Relaxed crystal structures

La3Te2S (P-3m1), relaxed in r2SCAN:
{"group": "P-3m1", "cell": {"a": 4.401, "c": 11.136}, "sites": [["La", "1a", 0, 0, 0], ["La", "2d", "1/3", "2/3", 0.3618], ["Te", "2d", "1/3", "2/3", 0.821], ["S", "1b", 0, 0, 0.5]]}

La3Te2S (P-3m1), relaxed in LDA:
{"group": "P-3m1", "cell": {"a": 4.291, "c": 10.929}, "sites": [["La", "1a", 0, 0, 0], ["La", "2d", "1/3", "2/3", 0.3611], ["Te", "2d", "1/3", "2/3", 0.8208], ["S", "1b", 0, 0, 0.5]]}

TaTeS (P21/m), relaxed in r2SCAN:
{"group": "P2_1/m", "cell": {"a": 6.485, "b": 3.472, "c": 6.62, "beta": 92.61}, "sites": [["Ta", "2e", 0.1917, 0.25, 0.0137], ["Te", "2e", 0.5841, 0.25, 0.2448], ["S", "2e", 0.9044, 0.25, 0.7575]]}

TaTeS (P2/m), relaxed in r2SCAN:
{"group": "P2/m", "cell": {"a": 6.076, "b": 3.524, "c": 6.926, "beta": 97.37}, "sites": [["Ta", "1a", 0, 0, 0], ["Ta", "1e", 0.5, 0.5, 0], ["Te", "2m", 0.7074, 0, 0.2806], ["S", "2n", 0.1962, 0.5, 0.2048]]}

La4Te3S (R-3m), relaxed in r2SCAN:
{"group": "R-3m", "cell": {"a": 4.442, "c": 44.853}, "sites": [["La", "6c", 0, 0, 0.1331], ["La", "6c", 0, 0, 0.3758], ["Te", "3a", 0, 0, 0], ["Te", "6c", 0, 0, 0.2458], ["S", "3b", 0, 0, 0.5]]}

Ta2TeS3 (Imm2), relaxed in r2SCAN:
{"group": "Imm2", "cell": {"a": 3.38, "b": 27.637, "c": 5.905}, "sites": [["Ta", "2a", 0, 0, 0], ["Ta", "2b", 0, 0.5, 0.003], ["Ta", "4d", 0, 0.2505, 0.0008], ["Te", "4d", 0, 0.3232, 0.6714], ["S", "4d", 0, 0.0554, 0.3335], ["S", "4d", 0, 0.1978, 0.6674], ["S", "4d", 0, 0.4444, 0.3332]]}

Ta2TeS3 (P21/m), relaxed in r2SCAN:
{"group": "P2_1/m", "cell": {"a": 11.877, "b": 3.454, "c": 6.732, "beta": 88.83}, "sites": [["Ta", "2e", 0.1068, 0.25, 0.0151], ["Ta", "2e", 0.3615, 0.75, 0.0163], ["Te", "2e", 0.2837, 0.25, 0.3104], ["S", "2e", 0.5493, 0.75, 0.196], ["S", "2e", 0.7946, 0.25, 0.1992], ["S", "2e", 0.0335, 0.75, 0.2421]]}
